Relaxed structures: amorphous Si0.8B0.2O1.63N0.18 on GaN

The learned potential PET-MAD made the insulator by melting and quenching. DFT then relaxed each cell, the stacks only partly.

A periodic stack with two interfaces, and hydrogen caps where the channel is cut (B9Ga120H18N129O81Si36), relaxed in r2SCAN:
393
Lattice="9.5674 5.5237 0 -9.5674 5.5237 0 0 0 47.8817" pbc="T T T"
Ga 1.42 2.735 0.048
Ga 4.756 2.752 0.036
Ga 0.042 10.948 0.024
Ga -1.462 2.706 0.113
Ga -4.75 2.807 0.056
Ga 3.226 5.471 0.077
Ga 6.364 5.521 0.113
Ga -3.238 5.544 0.192
N 3.218 7.335 0.55
N 0.046 7.368 0.518
N -3.138 1.875 0.64
N 3.112 1.87 0.585
N -1.621 4.594 0.641
N 1.562 4.604 0.568
N 1.62 9.976 0.618
N -1.602 10.093 0.614
N 4.78 4.566 0.726
N -4.84 4.656 0.714
N -3.206 7.371 0.717
N 0.015 1.686 0.82
Ga 0.021 7.374 2.517
Ga 3.176 7.374 2.547
Ga 3.177 1.842 2.565
Ga -3.181 1.851 2.604
Ga -4.8 4.616 2.631
Ga -1.593 4.606 2.603
Ga 1.586 4.603 2.573
Ga 4.781 4.594 2.639
Ga -3.19 7.375 2.633
Ga -1.587 10.122 2.582
Ga 1.601 10.096 2.554
Ga 0.006 1.817 2.687
N 0 0 3.237
N -4.784 2.762 3.237
N -1.595 2.762 3.237
N 1.595 2.762 3.237
N 4.784 2.762 3.237
N -6.378 5.524 3.237
N -3.189 5.524 3.237
N 0 5.524 3.237
N 3.189 5.524 3.237
N 6.378 5.524 3.237
N -1.595 8.286 3.237
N 1.595 8.286 3.237
Ga 0 0 5.194
Ga -4.784 2.762 5.194
Ga -1.595 2.762 5.194
Ga 1.595 2.762 5.194
Ga 4.784 2.762 5.194
Ga -6.378 5.524 5.194
Ga -3.189 5.524 5.194
Ga 0 5.524 5.194
Ga 3.189 5.524 5.194
Ga 6.378 5.524 5.194
Ga -1.595 8.286 5.194
Ga 1.595 8.286 5.194
N -3.189 1.841 5.835
N 0 1.841 5.835
N 3.189 1.841 5.835
N -7.973 4.603 5.835
N -4.784 4.603 5.835
N -1.595 4.603 5.835
N 1.595 4.603 5.835
N 4.784 4.603 5.835
N 7.973 4.603 5.835
N -3.189 7.365 5.835
N 0 7.365 5.835
N 3.189 7.365 5.835
Ga -3.189 1.841 7.791
Ga 0 1.841 7.791
Ga 3.189 1.841 7.791
Ga -7.973 4.603 7.791
Ga -4.784 4.603 7.791
Ga -1.595 4.603 7.791
Ga 1.595 4.603 7.791
Ga 4.784 4.603 7.791
Ga 7.973 4.603 7.791
Ga -3.189 7.365 7.791
Ga 0 7.365 7.791
Ga 3.189 7.365 7.791
N 0 0 8.432
N -4.784 2.762 8.432
N -1.595 2.762 8.432
N 1.595 2.762 8.432
N 4.784 2.762 8.432
N -6.378 5.524 8.432
N -3.189 5.524 8.432
N 0 5.524 8.432
N 3.189 5.524 8.432
N 6.378 5.524 8.432
N -1.595 8.286 8.432
N 1.595 8.286 8.432
Ga 0 0 10.389
Ga -4.784 2.762 10.389
Ga -1.595 2.762 10.389
Ga 1.595 2.762 10.389
Ga 4.784 2.762 10.389
Ga -6.378 5.524 10.389
Ga -3.189 5.524 10.389
Ga 0 5.524 10.389
Ga 3.189 5.524 10.389
Ga 6.378 5.524 10.389
Ga -1.595 8.286 10.389
Ga 1.595 8.286 10.389
N -3.189 1.841 11.029
N 0 1.841 11.029
N 3.189 1.841 11.029
N -7.973 4.603 11.029
N -4.784 4.603 11.029
N -1.595 4.603 11.029
N 1.595 4.603 11.029
N 4.784 4.603 11.029
N 7.973 4.603 11.029
N -3.189 7.365 11.029
N 0 7.365 11.029
N 3.189 7.365 11.029
H -3.189 1.841 12.049
H 0 1.841 12.049
H 3.189 1.841 12.049
H -7.973 4.603 12.049
H -1.595 4.603 12.049
H 4.784 4.603 12.049
H -3.189 7.365 12.049
H 0 7.365 12.049
H 3.189 7.365 12.049
H -3.189 1.841 16.009
H 0 1.841 16.009
H 3.189 1.841 16.009
H -7.973 4.603 16.009
H -1.595 4.603 16.009
H 4.784 4.603 16.009
H -3.189 7.365 16.009
H 0 7.365 16.009
H 3.189 7.365 16.009
N -3.189 1.841 17.029
N 0 1.841 17.029
N 3.189 1.841 17.029
N -7.973 4.603 17.029
N -4.784 4.603 17.029
N -1.595 4.603 17.029
N 1.595 4.603 17.029
N 4.784 4.603 17.029
N 7.973 4.603 17.029
N -3.189 7.365 17.029
N 0 7.365 17.029
N 3.189 7.365 17.029
Ga 0 0 17.669
Ga -4.784 2.762 17.669
Ga -1.595 2.762 17.669
Ga 1.595 2.762 17.669
Ga 4.784 2.762 17.669
Ga -6.378 5.524 17.669
Ga -3.189 5.524 17.669
Ga 0 5.524 17.669
Ga 3.189 5.524 17.669
Ga 6.378 5.524 17.669
Ga -1.595 8.286 17.669
Ga 1.595 8.286 17.669
N 0 0 19.626
N -4.784 2.762 19.626
N -1.595 2.762 19.626
N 1.595 2.762 19.626
N 4.784 2.762 19.626
N -6.378 5.524 19.626
N -3.189 5.524 19.626
N 0 5.524 19.626
N 3.189 5.524 19.626
N 6.378 5.524 19.626
N -1.595 8.286 19.626
N 1.595 8.286 19.626
Ga -3.189 1.841 20.266
Ga 0 1.841 20.266
Ga 3.189 1.841 20.266
Ga -7.973 4.603 20.266
Ga -4.784 4.603 20.266
Ga -1.595 4.603 20.266
Ga 1.595 4.603 20.266
Ga 4.784 4.603 20.266
Ga 7.973 4.603 20.266
Ga -3.189 7.365 20.266
Ga 0 7.365 20.266
Ga 3.189 7.365 20.266
N -3.189 1.841 22.223
N 0 1.841 22.223
N 3.189 1.841 22.223
N -7.973 4.603 22.223
N -4.784 4.603 22.223
N -1.595 4.603 22.223
N 1.595 4.603 22.223
N 4.784 4.603 22.223
N 7.973 4.603 22.223
N -3.189 7.365 22.223
N 0 7.365 22.223
N 3.189 7.365 22.223
Ga 0 0 22.863
Ga -4.784 2.762 22.863
Ga -1.595 2.762 22.863
Ga 1.595 2.762 22.863
Ga 4.784 2.762 22.863
Ga -6.378 5.524 22.863
Ga -3.189 5.524 22.863
Ga 0 5.524 22.863
Ga 3.189 5.524 22.863
Ga 6.378 5.524 22.863
Ga -1.595 8.286 22.863
Ga 1.595 8.286 22.863
N 0 0 24.82
N -4.784 2.762 24.82
N -1.595 2.762 24.82
N 1.595 2.762 24.82
N 4.784 2.762 24.82
N -6.378 5.524 24.82
N -3.189 5.524 24.82
N 0 5.524 24.82
N 3.189 5.524 24.82
N 6.378 5.524 24.82
N -1.595 8.286 24.82
N 1.595 8.286 24.82
Ga -7.96 4.608 25.419
Ga 7.962 4.604 25.432
Ga 3.181 7.357 25.358
Ga -0.016 1.84 25.502
Ga -3.192 1.852 25.497
Ga 3.191 1.854 25.47
Ga -4.789 4.618 25.458
Ga -1.582 4.613 25.512
Ga 1.596 4.604 25.507
Ga 4.795 4.597 25.464
Ga -3.192 7.367 25.453
Ga 0.021 7.36 25.504
N 3.139 7.319 27.215
N 7.929 4.62 27.343
N -7.915 4.66 27.316
N 3.19 1.911 27.419
N 4.821 4.585 27.401
N -4.805 4.654 27.419
N -3.163 7.376 27.371
N -0.07 1.821 27.507
N -3.263 1.913 27.482
N 1.616 4.585 27.508
N -1.539 4.656 27.473
N 0.088 7.399 27.518
Ga 4.614 8.327 27.912
Ga -3.181 5.533 28.037
Ga 3.256 5.55 27.986
Ga -1.552 8.328 27.963
Ga 1.723 8.396 28.012
Ga -0.009 10.96 27.972
Ga 1.559 2.72 28.067
Ga -6.391 5.591 28.071
Ga 6.353 5.558 28.084
Ga -4.752 8.298 28.07
Ga -1.688 2.819 28.212
Ga 0.068 5.572 28.251
O 3.189 8.603 29.398
O 0.144 9.858 29.455
O 3.967 6.056 29.601
O 6.883 5.671 29.798
O -6.793 6.072 29.781
O -1.907 7.92 29.776
O -3.478 5.721 29.851
O -4.543 8.192 29.925
O 1.058 2.526 30.073
N -1.671 3.279 30.077
N 0.397 5.367 30.195
Si -3.374 7.213 30.396
Si 3.741 7.42 30.423
Si -0.116 3.745 30.626
O 5.219 8.021 30.824
Si 1.864 1.174 30.902
B -1.398 7.824 31.121
Si 0.068 9.774 31.058
Si -2.808 2.856 31.339
Si 7.019 5.601 31.378
Si 0.956 6.584 31.394
O 2.513 7.11 31.436
N 0.018 8.034 31.361
O -8.599 5.507 31.583
O -1.394 10.038 31.72
O -2.488 7.338 31.817
O -2.155 1.518 31.989
O 2.621 1.859 32.12
O -0.099 3.484 32.212
O 5.701 5.201 32.187
O -2.972 3.897 32.592
O 0.732 5.884 32.834
O 4.43 3.355 33.193
Si 0.509 4.396 33.385
Si 3.028 2.645 33.456
Si 5.137 4.731 33.606
O 4.445 8.43 33.748
O 1.911 3.74 33.811
Si -3.922 4.006 33.908
O -4.475 5.522 33.961
O 4.044 5.812 34.124
O -0.485 4.426 34.653
O -6.264 7.22 34.721
O 6.24 4.459 34.768
Si 4.049 7.264 34.821
Si -4.884 6.493 35.19
O -3.313 3.788 35.425
O -3.649 7.49 35.501
O 2.669 7.669 35.542
Si -2.959 8.896 35.921
O 5.213 7.262 35.95
Si 0.112 4.771 36.108
O 0.609 6.286 36.075
O -1.332 8.832 36.121
O -0.698 1.662 36.31
B -3.887 2.966 36.371
O 1.232 3.569 36.417
O -5.309 5.676 36.525
O -7.845 6.364 36.748
Si 1.718 7.244 36.794
Si 0.782 2.105 36.891
O 6.052 3.806 37.39
O -0.892 4.595 37.363
Si -6.507 5.93 37.582
N 1.054 8.586 37.629
Si -0.558 9.076 37.556
O -4.068 3.293 37.686
Si -1.213 1.101 37.759
O 2.497 6.304 37.824
O -0.656 10.668 37.978
O 6.883 6.813 38.223
O -6.244 7.306 38.393
O -6.793 4.632 38.468
N -0.018 2.253 38.583
Si -0.193 4.116 38.743
O -1.47 8.348 38.7
B 1.815 9.203 38.831
Si 5.601 7.655 38.851
Si -2.973 8.89 38.886
O 1.266 4.584 39.081
Si 2.692 5.559 39.273
N 4.437 6.598 39.361
O -3.933 7.745 39.486
Si 4.048 2.524 39.632
N 3.764 4.209 39.696
O -1.245 4.429 39.899
O 6.481 4.635 39.897
B 0.195 1.84 40.038
O -3.356 2.866 40.189
Si 5.017 5.28 40.221
N 1.572 8.903 40.168
O 1.382 1.385 40.451
O 2.121 6.262 40.712
Si -1.944 3.295 40.791
O -0.871 2.041 40.851
O -5.957 7.31 41.019
Si 1.657 7.706 41.211
B 2.303 1.901 41.342
O 4.946 5.597 41.803
O -1.488 7.433 42.085
O -2.116 3.909 42.258
O 1.937 2.647 42.409
O 1.493 7.792 42.833
B -2.321 7.392 42.97
Si 5.007 6.338 43.194
O 6.325 7.28 43.248
Si -2.939 3.319 43.483
O 3.818 7.313 43.721
O -4.27 4.27 43.793
Si 1.454 2.583 43.921
O -3.237 7.309 43.911
O 0.082 3.429 44.012
O 5.016 5.059 44.206
Si 2.254 7.266 44.209
O 2.008 5.625 44.302
O 1.369 1.061 44.37
O 2.455 3.388 44.984
B 2.654 4.722 45.038
N -2.293 3.678 45.054
Si -0.648 3.928 45.362
Si -3.857 4.337 45.366
B 4.962 5.246 45.544
Si -3.277 7.438 45.535
B -8.096 5.877 45.561
O 1.891 7.908 45.659
O -0.273 5.378 45.962
O 3.598 5.17 46.06
O -9.262 5.449 46.122
O -6.836 5.734 46.081
O -3.603 5.828 46.096
O -1.866 7.92 46.089
O -4.508 8.287 46.099
O -4.778 3.379 46.223
O 5.991 5.678 46.241
O -0.164 2.895 46.568
Ga 1.66 8.214 47.541
Ga -6.451 5.508 47.845
Ga -0.054 5.539 47.771
Ga -1.605 8.255 47.863

A periodic stack with two interfaces, and hydrogen caps where the channel is cut (B9Ga120H18N129O81Si36), relaxed in r2SCAN:
393
Lattice="9.5674 5.5237 0 -9.5674 5.5237 0 0 0 47.5428" pbc="T T T"
Ga 1.638 8.268 0.012
Ga -1.593 2.627 0.083
Ga -4.779 2.795 0.098
Ga 1.611 2.758 0.105
Ga 4.709 2.809 0.1
Ga 0.035 11.023 0.089
N -1.575 4.544 0.545
N -7.897 4.619 0.611
N 1.692 4.628 0.617
N 7.947 4.63 0.579
N -3.229 7.328 0.571
N 3.208 7.296 0.585
N -0.019 7.364 0.568
N 0.035 1.809 0.704
N -4.715 4.626 0.673
N -6.37 7.319 0.714
N -3.214 1.874 0.761
N 4.891 4.578 0.784
Ga 0.006 1.839 2.633
Ga -7.953 4.611 2.582
Ga -4.773 4.611 2.602
Ga -1.599 4.595 2.559
Ga 1.62 4.615 2.566
Ga 4.79 4.608 2.65
Ga 7.953 4.61 2.564
Ga 3.192 7.341 2.556
Ga -6.375 7.353 2.622
Ga -3.202 7.357 2.567
Ga -0.003 7.366 2.561
Ga 6.372 7.362 2.646
N 0 0 3.237
N -4.784 2.762 3.237
N -1.595 2.762 3.237
N 1.595 2.762 3.237
N 4.784 2.762 3.237
N -6.378 5.524 3.237
N -3.189 5.524 3.237
N 0 5.524 3.237
N 3.189 5.524 3.237
N 6.378 5.524 3.237
N -1.595 8.286 3.237
N 1.595 8.286 3.237
Ga 0 0 5.194
Ga -4.784 2.762 5.194
Ga -1.595 2.762 5.194
Ga 1.595 2.762 5.194
Ga 4.784 2.762 5.194
Ga -6.378 5.524 5.194
Ga -3.189 5.524 5.194
Ga 0 5.524 5.194
Ga 3.189 5.524 5.194
Ga 6.378 5.524 5.194
Ga -1.595 8.286 5.194
Ga 1.595 8.286 5.194
N -3.189 1.841 5.835
N 0 1.841 5.835
N 3.189 1.841 5.835
N -7.973 4.603 5.835
N -4.784 4.603 5.835
N -1.595 4.603 5.835
N 1.595 4.603 5.835
N 4.784 4.603 5.835
N 7.973 4.603 5.835
N -3.189 7.365 5.835
N 0 7.365 5.835
N 3.189 7.365 5.835
Ga -3.189 1.841 7.791
Ga 0 1.841 7.791
Ga 3.189 1.841 7.791
Ga -7.973 4.603 7.791
Ga -4.784 4.603 7.791
Ga -1.595 4.603 7.791
Ga 1.595 4.603 7.791
Ga 4.784 4.603 7.791
Ga 7.973 4.603 7.791
Ga -3.189 7.365 7.791
Ga 0 7.365 7.791
Ga 3.189 7.365 7.791
N 0 0 8.432
N -4.784 2.762 8.432
N -1.595 2.762 8.432
N 1.595 2.762 8.432
N 4.784 2.762 8.432
N -6.378 5.524 8.432
N -3.189 5.524 8.432
N 0 5.524 8.432
N 3.189 5.524 8.432
N 6.378 5.524 8.432
N -1.595 8.286 8.432
N 1.595 8.286 8.432
Ga 0 0 10.389
Ga -4.784 2.762 10.389
Ga -1.595 2.762 10.389
Ga 1.595 2.762 10.389
Ga 4.784 2.762 10.389
Ga -6.378 5.524 10.389
Ga -3.189 5.524 10.389
Ga 0 5.524 10.389
Ga 3.189 5.524 10.389
Ga 6.378 5.524 10.389
Ga -1.595 8.286 10.389
Ga 1.595 8.286 10.389
N -3.189 1.841 11.029
N 0 1.841 11.029
N 3.189 1.841 11.029
N -7.973 4.603 11.029
N -4.784 4.603 11.029
N -1.595 4.603 11.029
N 1.595 4.603 11.029
N 4.784 4.603 11.029
N 7.973 4.603 11.029
N -3.189 7.365 11.029
N 0 7.365 11.029
N 3.189 7.365 11.029
H -3.189 1.841 12.049
H 0 1.841 12.049
H 3.189 1.841 12.049
H -7.973 4.603 12.049
H -1.595 4.603 12.049
H 4.784 4.603 12.049
H -3.189 7.365 12.049
H 0 7.365 12.049
H 3.189 7.365 12.049
H -3.189 1.841 16.009
H 0 1.841 16.009
H 3.189 1.841 16.009
H -7.973 4.603 16.009
H -1.595 4.603 16.009
H 4.784 4.603 16.009
H -3.189 7.365 16.009
H 0 7.365 16.009
H 3.189 7.365 16.009
N -3.189 1.841 17.029
N 0 1.841 17.029
N 3.189 1.841 17.029
N -7.973 4.603 17.029
N -4.784 4.603 17.029
N -1.595 4.603 17.029
N 1.595 4.603 17.029
N 4.784 4.603 17.029
N 7.973 4.603 17.029
N -3.189 7.365 17.029
N 0 7.365 17.029
N 3.189 7.365 17.029
Ga 0 0 17.669
Ga -4.784 2.762 17.669
Ga -1.595 2.762 17.669
Ga 1.595 2.762 17.669
Ga 4.784 2.762 17.669
Ga -6.378 5.524 17.669
Ga -3.189 5.524 17.669
Ga 0 5.524 17.669
Ga 3.189 5.524 17.669
Ga 6.378 5.524 17.669
Ga -1.595 8.286 17.669
Ga 1.595 8.286 17.669
N 0 0 19.626
N -4.784 2.762 19.626
N -1.595 2.762 19.626
N 1.595 2.762 19.626
N 4.784 2.762 19.626
N -6.378 5.524 19.626
N -3.189 5.524 19.626
N 0 5.524 19.626
N 3.189 5.524 19.626
N 6.378 5.524 19.626
N -1.595 8.286 19.626
N 1.595 8.286 19.626
Ga -3.189 1.841 20.266
Ga 0 1.841 20.266
Ga 3.189 1.841 20.266
Ga -7.973 4.603 20.266
Ga -4.784 4.603 20.266
Ga -1.595 4.603 20.266
Ga 1.595 4.603 20.266
Ga 4.784 4.603 20.266
Ga 7.973 4.603 20.266
Ga -3.189 7.365 20.266
Ga 0 7.365 20.266
Ga 3.189 7.365 20.266
N -3.189 1.841 22.223
N 0 1.841 22.223
N 3.189 1.841 22.223
N -7.973 4.603 22.223
N -4.784 4.603 22.223
N -1.595 4.603 22.223
N 1.595 4.603 22.223
N 4.784 4.603 22.223
N 7.973 4.603 22.223
N -3.189 7.365 22.223
N 0 7.365 22.223
N 3.189 7.365 22.223
Ga 0 0 22.863
Ga -4.784 2.762 22.863
Ga -1.595 2.762 22.863
Ga 1.595 2.762 22.863
Ga 4.784 2.762 22.863
Ga -6.378 5.524 22.863
Ga -3.189 5.524 22.863
Ga 0 5.524 22.863
Ga 3.189 5.524 22.863
Ga 6.378 5.524 22.863
Ga -1.595 8.286 22.863
Ga 1.595 8.286 22.863
N 0 0 24.82
N -4.784 2.762 24.82
N -1.595 2.762 24.82
N 1.595 2.762 24.82
N 4.784 2.762 24.82
N -6.378 5.524 24.82
N -3.189 5.524 24.82
N 0 5.524 24.82
N 3.189 5.524 24.82
N 6.378 5.524 24.82
N -1.595 8.286 24.82
N 1.595 8.286 24.82
Ga -0.008 1.838 25.436
Ga 3.175 7.375 25.443
Ga 6.38 7.362 25.444
Ga -1.601 10.121 25.447
Ga 1.592 10.124 25.432
Ga 3.185 1.85 25.469
Ga -4.789 4.616 25.464
Ga -1.602 4.606 25.467
Ga 1.606 4.615 25.482
Ga 4.799 4.603 25.471
Ga -3.183 7.358 25.485
Ga -0.013 7.385 25.515
N 1.563 10.142 27.341
N -0.048 1.833 27.385
N -3.214 1.881 27.395
N 3.143 1.889 27.424
N -4.833 4.64 27.423
N -1.612 4.6 27.419
N 4.846 4.611 27.416
N 7.953 4.606 27.353
N -3.204 7.321 27.429
N 3.145 7.428 27.384
N 1.648 4.672 27.454
N -0.058 7.427 27.517
Ga -4.817 2.794 27.939
Ga 9.534 5.508 27.924
Ga -1.618 2.755 28.002
Ga 1.546 2.796 28.048
Ga -6.442 5.567 28.028
Ga -0.007 5.569 28.042
Ga 3.292 5.595 28.017
Ga -4.799 8.273 28.038
Ga -3.219 5.513 28.113
Ga 6.426 5.576 28.102
Ga 1.57 8.338 28.095
Ga -1.714 8.336 28.181
O 4.127 6.13 29.601
O 0.864 2.853 29.729
O -0.138 5.356 29.841
O -6.927 5.643 29.776
O 7.205 6.042 29.762
O -4.697 8.263 29.843
O -4.438 2.747 29.887
O -3.422 5.169 29.931
O 1.758 8.651 29.917
N -2.265 8.892 29.936
O -0.003 10.584 29.855
O -1.733 3.217 30.164
B 5.904 3.415 30.377
Si -0.162 3.863 30.419
Si -8.005 4.652 30.424
B 4.524 7.076 30.447
Si 7.987 4.831 30.52
Si -3.268 3.755 30.635
O 5.664 4.387 31.368
O 3.084 4.447 31.622
N 4.448 6.922 31.868
O 0.236 3.897 31.972
O -8.082 5.018 32.007
O 8.265 4.821 32.12
Si 4.459 5.176 32.134
O -3.589 3.518 32.206
O -6 4.168 32.535
Si 1.719 4.335 32.487
B -6.962 5.116 32.796
Si 4.543 8.408 32.803
O 1.53 5.901 32.855
O -0.257 8.035 32.952
Si -1.139 9.344 33.389
O 2.011 3.177 33.56
O 4.773 4.933 33.721
Si 0.692 6.96 33.707
O -6.882 6.088 33.768
O -5.018 7.867 33.945
O -2.597 8.924 33.964
Si 2.981 2.09 34.27
O 4.177 8.086 34.35
Si 5.436 3.616 34.432
O -0.359 6.006 34.515
O 1.791 7.713 34.591
O -0.322 10.018 34.599
O -1.563 3.299 34.762
B 2.966 8.299 35.006
Si -0.913 4.737 35.245
B -0.092 10.708 35.74
O -0.522 0.98 35.756
O 2.701 2.454 35.825
O 0.379 3.748 35.879
Si -0.815 2.486 36.03
O 5.294 3.717 36.038
O 2.863 9.15 36.052
O -1.978 5.269 36.336
Si 1.862 3.489 36.797
O 0.561 10.188 36.796
O -3.985 3.459 37.119
Si 1.764 9.197 37.275
O -1.539 2.942 37.398
Si -2.594 4.201 37.417
N 2.316 4.888 37.407
O 3.847 7.114 37.437
Si 5.749 3.56 37.576
O 1.126 2.346 37.709
O 7.131 4.495 37.684
N 1.212 7.601 37.73
Si 2.507 6.383 38.024
O -3.914 7.513 38.028
Si 4.947 7.965 38.23
O -7.051 4.486 38.474
O -2.793 5.068 38.748
O 5.083 4.442 38.819
O 6.085 6.943 38.801
O -1.591 7.36 38.803
Si 6.459 5.369 38.949
B 0.958 2.152 39.038
Si 0.008 7.506 38.962
Si -3.006 6.642 39.09
O -0.211 1.583 39.409
O -5.154 3.406 39.434
B -6.063 4.437 39.413
O 0.141 8.995 39.619
O 2.786 6.584 39.675
O 1.946 2.534 39.883
O 0.325 6.179 39.889
N 7.517 5.261 40.275
O -5.989 5.46 40.336
O -3.649 6.605 40.589
Si -0.93 0.996 40.719
Si 1.703 6.125 40.781
Si -0.786 9.673 40.757
Si 2.346 3.119 41.325
O 2.259 4.734 41.347
Si -5.105 6.373 41.34
O 0.047 10.92 41.436
O -1.332 2.237 41.672
N 3.911 2.48 41.681
O -1.137 8.408 41.699
O 1.269 7.057 42.064
O 1.166 2.764 42.391
Si -0.066 7.721 42.731
Si -0.345 2.65 42.904
O -5.127 5.688 42.863
Si 4.589 2.887 43.236
O 4.762 4.485 43.438
O -0.954 3.952 43.649
O -3.507 7.759 43.569
O 0.364 9.009 43.587
N -0.985 6.694 43.708
O -0.333 1.391 43.883
O 5.327 7.095 43.899
O -7.38 5.176 44.132
N 3.452 2.181 44.261
O 7.206 5.227 44.273
Si 5.596 5.526 44.326
Si -5.996 5.992 44.265
Si -0.94 5.249 44.604
Si -2.352 7.282 44.58
Si 1.156 9.674 44.788
Si 8.408 6.096 44.94
B 5.102 7.347 45.253
B 2.89 2.786 45.421
O -2.449 5.73 45.368
O -0.002 10.614 45.648
O 0.158 5.138 45.741
O -2.096 8.356 45.728
O -4.577 3.002 45.833
O -5.465 5.697 45.785
O 1.734 8.569 45.764
O 1.663 2.433 45.854
N 5.082 5.981 45.941
O -1.733 1.48 46.118
O 3.71 3.637 46.176
Ga 3.436 5.401 47.375
Ga -3.157 5.499 47.441
Ga -6.252 5.542 47.49
Ga 0.076 5.479 47.538
Ga 6.304 5.64 47.508
Ga -1.646 8.302 47.513
